Relaxed structures from a DFT study of cyclo[BBB] adsorbed on Ru(10-15)

They can include metastable forms and reference structures, such as a clean host or a free molecule. Learned potentials proposed many of the starting structures, and made any amorphous part.

A slab (B3Ru80), relaxed in rev-vdW-DF2 with the first 40 atoms held:
83
Lattice="12.5651 0 0 -1.1695 10.7792 0 0 0 22.5" pbc="T T F"
Ru 6.883 0.747 6
Ru 6.591 3.442 6
Ru 6.299 6.136 6
Ru 6.006 8.831 6
Ru 0.308 0.034 6.134
Ru 0.016 2.728 6.134
Ru -0.276 5.423 6.134
Ru -0.569 8.118 6.134
Ru 4.544 1.856 6.804
Ru 4.252 4.551 6.804
Ru 3.96 7.246 6.804
Ru 3.667 9.941 6.804
Ru 10.535 1.143 6.937
Ru 10.242 3.838 6.937
Ru 9.95 6.533 6.937
Ru 9.657 9.227 6.937
Ru 2.498 0.271 7.607
Ru 2.205 2.966 7.607
Ru 1.913 5.661 7.607
Ru 1.621 8.355 7.607
Ru 8.196 2.252 7.741
Ru 7.903 4.947 7.741
Ru 7.611 7.642 7.741
Ru 7.318 10.337 7.741
Ru 0.159 1.381 8.411
Ru -0.134 4.075 8.411
Ru -0.426 6.77 8.411
Ru -0.718 9.465 8.411
Ru 6.149 0.667 8.544
Ru 5.857 3.362 8.544
Ru 5.564 6.057 8.544
Ru 5.272 8.752 8.544
Ru 10.385 2.49 9.214
Ru 10.092 5.185 9.214
Ru 9.8 7.88 9.214
Ru 9.508 10.574 9.214
Ru 3.81 1.777 9.348
Ru 3.518 4.471 9.348
Ru 3.225 7.166 9.348
Ru 2.933 9.861 9.348
Ru 8.346 0.905 10
Ru 8.061 3.605 9.99
Ru 7.756 6.293 10.012
Ru 7.474 8.993 9.993
Ru 1.772 0.192 10.12
Ru 1.481 2.884 10.108
Ru 1.166 5.577 10.112
Ru 0.885 8.283 10.113
Ru 6.002 2.018 10.796
Ru 5.694 4.703 10.819
Ru 5.415 7.406 10.817
Ru 5.12 10.09 10.802
Ru 11.968 1.298 10.926
Ru 11.675 4.001 10.933
Ru 11.356 6.685 10.909
Ru 11.088 9.386 10.928
Ru 3.639 3.112 11.643
Ru 3.929 0.424 11.652
Ru 9.62 2.404 11.744
Ru 3.375 5.804 11.654
Ru 9.026 7.802 11.746
Ru 3.047 8.518 11.665
Ru 8.753 10.503 11.739
Ru 9.319 5.101 11.758
Ru 1.573 1.535 12.328
Ru 0.675 9.642 12.335
Ru 1.227 4.139 12.393
Ru 0.906 6.998 12.406
Ru 7.55 0.811 12.468
Ru 7.337 3.494 12.458
Ru 7.002 6.182 12.474
Ru 6.747 8.952 12.459
Ru 11.858 2.634 13.078
Ru 11.511 5.34 13.082
Ru 11.25 8.061 13.072
Ru 11.004 10.745 13.076
Ru 5.337 1.962 13.23
Ru 4.485 10.043 13.247
Ru 5.064 4.545 13.303
Ru 4.829 7.41 13.317
B 2.731 7.217 13.452
B 1.995 5.642 13.587
B 3.61 5.836 13.989

A slab (B3Ru80), relaxed in rev-vdW-DF2 with the first 40 atoms held:
83
Lattice="12.5651 0 0 -1.1695 10.7792 0 0 0 22.5" pbc="T T F"
Ru 6.883 0.747 6
Ru 6.591 3.442 6
Ru 6.299 6.136 6
Ru 6.006 8.831 6
Ru 0.308 0.034 6.134
Ru 0.016 2.728 6.134
Ru -0.276 5.423 6.134
Ru -0.569 8.118 6.134
Ru 4.544 1.856 6.804
Ru 4.252 4.551 6.804
Ru 3.96 7.246 6.804
Ru 3.667 9.941 6.804
Ru 10.535 1.143 6.937
Ru 10.242 3.838 6.937
Ru 9.95 6.533 6.937
Ru 9.657 9.227 6.937
Ru 2.498 0.271 7.607
Ru 2.205 2.966 7.607
Ru 1.913 5.661 7.607
Ru 1.621 8.355 7.607
Ru 8.196 2.252 7.741
Ru 7.903 4.947 7.741
Ru 7.611 7.642 7.741
Ru 7.318 10.337 7.741
Ru 0.159 1.381 8.411
Ru -0.134 4.075 8.411
Ru -0.426 6.77 8.411
Ru -0.718 9.465 8.411
Ru 6.149 0.667 8.544
Ru 5.857 3.362 8.544
Ru 5.564 6.057 8.544
Ru 5.272 8.752 8.544
Ru 10.385 2.49 9.214
Ru 10.092 5.185 9.214
Ru 9.8 7.88 9.214
Ru 9.508 10.574 9.214
Ru 3.81 1.777 9.348
Ru 3.518 4.471 9.348
Ru 3.225 7.166 9.348
Ru 2.933 9.861 9.348
Ru 8.344 0.905 10.01
Ru 8.044 3.598 10.025
Ru 7.733 6.293 10
Ru 7.459 8.991 10.026
Ru 1.773 0.197 10.106
Ru 1.474 2.88 10.106
Ru 1.184 5.579 10.117
Ru 0.89 8.28 10.117
Ru 6.011 2.019 10.804
Ru 5.696 4.675 10.788
Ru 5.396 7.435 10.787
Ru 5.133 10.097 10.802
Ru 11.969 1.298 10.94
Ru 11.399 6.689 10.948
Ru 11.684 4.008 10.955
Ru 11.104 9.371 10.955
Ru 3.624 3.105 11.632
Ru 3.325 5.82 11.629
Ru 3.037 8.516 11.635
Ru 3.943 0.429 11.654
Ru 9.637 2.395 11.734
Ru 8.754 10.507 11.736
Ru 9.384 5.048 11.754
Ru 9.082 7.863 11.751
Ru 1.569 1.531 12.32
Ru 1.334 4.206 12.319
Ru 1 6.924 12.332
Ru 0.745 9.654 12.317
Ru 7.564 0.821 12.474
Ru 7.28 3.573 12.555
Ru 6.739 6.184 12.593
Ru 6.712 8.852 12.557
Ru 11.917 2.653 13.092
Ru 11.639 5.363 13.131
Ru 11.348 8.04 13.131
Ru 11.037 10.742 13.093
Ru 5.322 1.929 13.232
Ru 4.918 4.586 13.247
Ru 4.442 10.037 13.231
Ru 4.62 7.358 13.25
B 9.81 6.521 13.466
B 8.419 5.496 13.573
B 8.228 7.229 13.573
